Relaxed crystal structures

CuP3 (I-42d), relaxed in r2SCAN:
{"group": "I-42d", "cell": {"a": 5.207, "c": 10.087}, "sites": [["Cu", "4a", 0, 0, 0], ["P", "4b", 0, 0, 0.5], ["P", "8d", 0.2541, 0.25, 0.125]]}

IrCu17P9 (I-4m2), relaxed in r2SCAN:
{"group": "I-4m2", "cell": {"a": 11.571, "c": 5.463}, "sites": [["Ir", "2a", 0, 0, 0], ["Cu", "2b", 0, 0, 0.5], ["Cu", "8i", 0.3339, 0, -0.0033], ["Cu", "8i", 0.3342, 0, 0.4964], ["Cu", "8g", 0.3326, 0.3326, 0], ["Cu", "8g", 0.168, 0.168, 0], ["P", "2c", 0, 0.5, 0.25], ["P", "8i", 0.1651, 0, 0.7533], ["P", "8h", 0.3333, 0.8333, 0.25]]}

Cu17SiP9 (I-4m2), relaxed in r2SCAN:
{"group": "I-4m2", "cell": {"a": 11.596, "c": 5.463}, "sites": [["Si", "2a", 0, 0, 0], ["Cu", "2b", 0, 0, 0.5], ["Cu", "8i", 0.3313, 0, -0.0012], ["Cu", "8i", 0.3385, 0, 0.4928], ["Cu", "8g", 0.3352, 0.3352, 0], ["Cu", "8g", 0.1728, 0.1728, 0], ["P", "2c", 0, 0.5, 0.25], ["P", "8i", 0.1642, 0, 0.7577], ["P", "8h", 0.3339, 0.8339, 0.25]]}

Cu17AlP9 (I-4m2), relaxed in r2SCAN:
{"group": "I-4m2", "cell": {"a": 11.607, "c": 5.466}, "sites": [["Al", "2a", 0, 0, 0], ["Cu", "2b", 0, 0, 0.5], ["Cu", "8i", 0.3336, 0, 0.0018], ["Cu", "8i", 0.3362, 0, 0.4966], ["Cu", "8g", 0.3328, 0.3328, 0], ["Cu", "8g", 0.1693, 0.1693, 0], ["P", "2c", 0, 0.5, 0.25], ["P", "8i", 0.1688, 0, 0.7489], ["P", "8h", 0.3338, 0.8338, 0.25]]}

Pt5Cu3P2 (I4/mmm), relaxed in r2SCAN:
{"group": "I4/mmm", "cell": {"a": 3.911, "c": 18.951}, "sites": [["Pt", "2a", 0, 0, 0], ["Cu", "2b", 0, 0, 0.5], ["Pt", "8g", 0, 0.5, 0.1053], ["P", "4e", 0, 0, 0.1767], ["Cu", "4d", 0, 0.5, 0.25]]}

Cu17GaP9 (I-4m2), relaxed in r2SCAN:
{"group": "I-4m2", "cell": {"a": 11.625, "c": 5.466}, "sites": [["Ga", "2a", 0, 0, 0], ["Cu", "2b", 0, 0, 0.5], ["Cu", "8i", 0.3329, 0, 0.001], ["Cu", "8i", 0.3379, 0, 0.494], ["Cu", "8g", 0.3337, 0.3337, 0], ["Cu", "8g", 0.1706, 0.1706, 0], ["P", "2c", 0, 0.5, 0.25], ["P", "8i", 0.1702, 0, 0.7471], ["P", "8h", 0.3336, 0.8336, 0.25]]}

Cu4SiP11 (P-4), relaxed in r2SCAN:
{"group": "P-4", "cell": {"a": 5.212, "c": 10.161}, "sites": [["Cu", "1a", 0, 0, 0], ["Cu", "1d", 0.5, 0.5, 0.5], ["Cu", "2g", 0, 0.5, 0.2484], ["Si", "1b", 0, 0, 0.5], ["P", "1c", 0.5, 0.5, 0], ["P", "2g", 0, 0.5, 0.7493], ["P", "4h", 0.2519, 0.2484, 0.1243], ["P", "4h", 0.7522, 0.7463, 0.6269]]}

Cu17ZnP9 (I-4m2), relaxed in revTPSS:
{"group": "I-4m2", "cell": {"a": 11.515, "c": 5.425}, "sites": [["Zn", "2a", 0, 0, 0], ["Cu", "2b", 0, 0, 0.5], ["Cu", "8i", 0.3336, 0, 0.0015], ["Cu", "8i", 0.3358, 0, 0.4967], ["Cu", "8g", 0.333, 0.333, 0], ["Cu", "8g", 0.1678, 0.1678, 0], ["P", "2c", 0, 0.5, 0.25], ["P", "8i", 0.1705, 0, 0.7453], ["P", "8h", 0.3334, 0.8334, 0.25]]}

Cu2P (Fm-3m), relaxed in revTPSS:
{"group": "Fm-3m", "cell": {"a": 5.408}, "sites": [["Cu", "8c", 0.25, 0.25, 0.25], ["P", "4a", 0, 0, 0]]}

NiCu17P9 (I-4m2), relaxed in r2SCAN:
{"group": "I-4m2", "cell": {"a": 11.523, "c": 5.432}, "sites": [["Ni", "2a", 0, 0, 0], ["Cu", "2b", 0, 0, 0.5], ["Cu", "8i", 0.333, 0, -0.0023], ["Cu", "8i", 0.3314, 0, 0.5022], ["Cu", "8g", 0.3337, 0.3337, 0], ["Cu", "8g", 0.167, 0.167, 0], ["P", "2c", 0, 0.5, 0.25], ["P", "8i", 0.1616, 0, 0.7577], ["P", "8h", 0.3335, 0.8335, 0.25]]}

Cu17AlP9 (Pmm2), relaxed in r2SCAN:
{"group": "Pmm2", "cell": {"a": 11.589, "b": 11.602, "c": 5.476}, "sites": [["Al", "2e", 0.1693, 0, 0.0059], ["Cu", "2e", 0.1694, 0, 0.4973], ["Cu", "1c", 0.5, 0, 0.0116], ["Cu", "1c", 0.5, 0, 0.4922], ["Cu", "4i", 0.1666, 0.3341, -0.0053], ["Cu", "4i", 0.1672, 0.3368, 0.5034], ["Cu", "2h", 0.5, 0.3333, 0.0006], ["Cu", "2h", 0.5, 0.3342, 0.5001], ["Cu", "2g", 0, 0.1728, 0.0004], ["Cu", "2g", 0, 0.1672, 0.5025], ["Cu", "4i", 0.3364, 0.1703, 0], ["Cu", "4i", 0.3339, 0.1678, 0.5039], ["Cu", "1b", 0, 0.5, -0.0001], ["Cu", "1b", 0, 0.5, 0.4927], ["Cu", "2f", 0.3336, 0.5, -0.0001], ["Cu", "2f", 0.3336, 0.5, 0.4969], ["P", "1a", 0, 0, 0.7509], ["P", "2e", 0.3362, 0, 0.751], ["P", "2g", 0, 0.3361, 0.747], ["P", "4i", 0.3341, 0.3352, 0.7493], ["P", "1d", 0.5, 0.5, 0.2494], ["P", "2f", 0.1673, 0.5, 0.2476], ["P", "2h", 0.5, 0.1686, 0.2528], ["P", "4i", 0.1675, 0.1701, 0.2524]]}
